Rb2Au2Hf2PN3 (Fmm2)

Rb2Au2Hf2PN3 was derived from RbCuTiN2 (P-4m2; itself a randomly generated crystal) by replacing 25% of the N by P in an ordered pattern, then replacing Cu by Au, then replacing Ti by Hf.

VASP relaxed the cell in PBEsol, with PBE PAW potentials (N, P, Rb_sv, Hf_pv, Au), a 520 eV cutoff, Gaussian smearing of 0.02 eV. That geometry also served for the hybrid HSE06 (VASP). A copy was also relaxed with the machine-learned potential PET-OMAD-S.

Computing times, on virtual CPUs of a shared server
Method | k-points | One run
PBEsol (VASP) | 5×5×5 | 4.6 min on 1 CPU
rSCAN (VASP) | 5×5×5 | 5.6 min on 2 CPUs
HSE06 (VASP) | 3×3×3 | 4.6 min on 8 CPUs
PET-OMAD-S | n/a | under 1 s on 1 CPU
One run is the wall time to compute the 10-atom cell from scratch, at fixed geometry with those k-points, plus any analysis of its bands, orbitals and charges, which differs between methods.

A machine-learned potential finds that this structure, once disturbed, distorts and gains at least 50 meV per atom. The formation energy's elemental references include orthorhombic P.

data_Rb2Au2Hf2PN3
_symmetry_space_group_name_H-M 'Fmm2'
_symmetry_Int_Tables_number 42
_cell_length_a 6.956
_cell_length_b 8.568
_cell_length_c 16.547
_cell_angle_alpha 90
_cell_angle_beta 90
_cell_angle_gamma 90
loop_
_atom_site_label
_atom_site_fract_x
_atom_site_fract_y
_atom_site_fract_z
P1 0 0 0.1288
N1 0 0 0.4743
N2 0.25 0.25 0.3996
Hf1 0 0.2358 0.461
Au1 0.2532 0 0.0469
Rb1 0.2557 0 0.2909

Property | Method and value
Band gap (eV) | PBEsol gives 0.68, HSE06 gives 1.19
Formation energy (eV/atom) | PBEsol gives −0.555, PET-OMAD-S gives −0.533
Volume per atom (Å³) | PBEsol gives 24.65, PET-OMAD-S gives 24.63
Harmonic-mean hole mass (m_e) | PBEsol gives 0.39

In PBEsol the gap is direct; the valence edge is mainly P p and Au d; the conduction edge is mainly Hf d and Au p. In GPAW, PBEsol gives a formation energy of −0.489 eV/atom.

At 0 K, PET-OMAD-S finds it unstable, with imaginary vibration at the zone centre (down to 74i cm⁻¹).